Relaxed crystal structures

MgNb3O8 (Cm), relaxed in r2SCAN:
{"group": "Cm", "cell": {"a": 12.598, "b": 3.922, "c": 6.759, "beta": 106.79}, "sites": [["Mg", "2a", 0, 0, 0], ["Nb", "2a", 0.0941, 0, 0.5756], ["Nb", "2a", 0.301, 0, 0.0161], ["Nb", "2a", 0.3999, 0, 0.6035], ["O", "2a", 0.061, 0, 0.3036], ["O", "2a", 0.1474, 0, 0.9294], ["O", "2a", 0.2541, 0, 0.6559], ["O", "2a", 0.3394, 0, 0.3124], ["O", "2a", 0.4478, 0, 0.9309], ["O", "2a", 0.5684, 0, 0.6151], ["O", "2a", 0.8271, 0, 0.0106], ["O", "2a", 0.9385, 0, 0.6456]]}
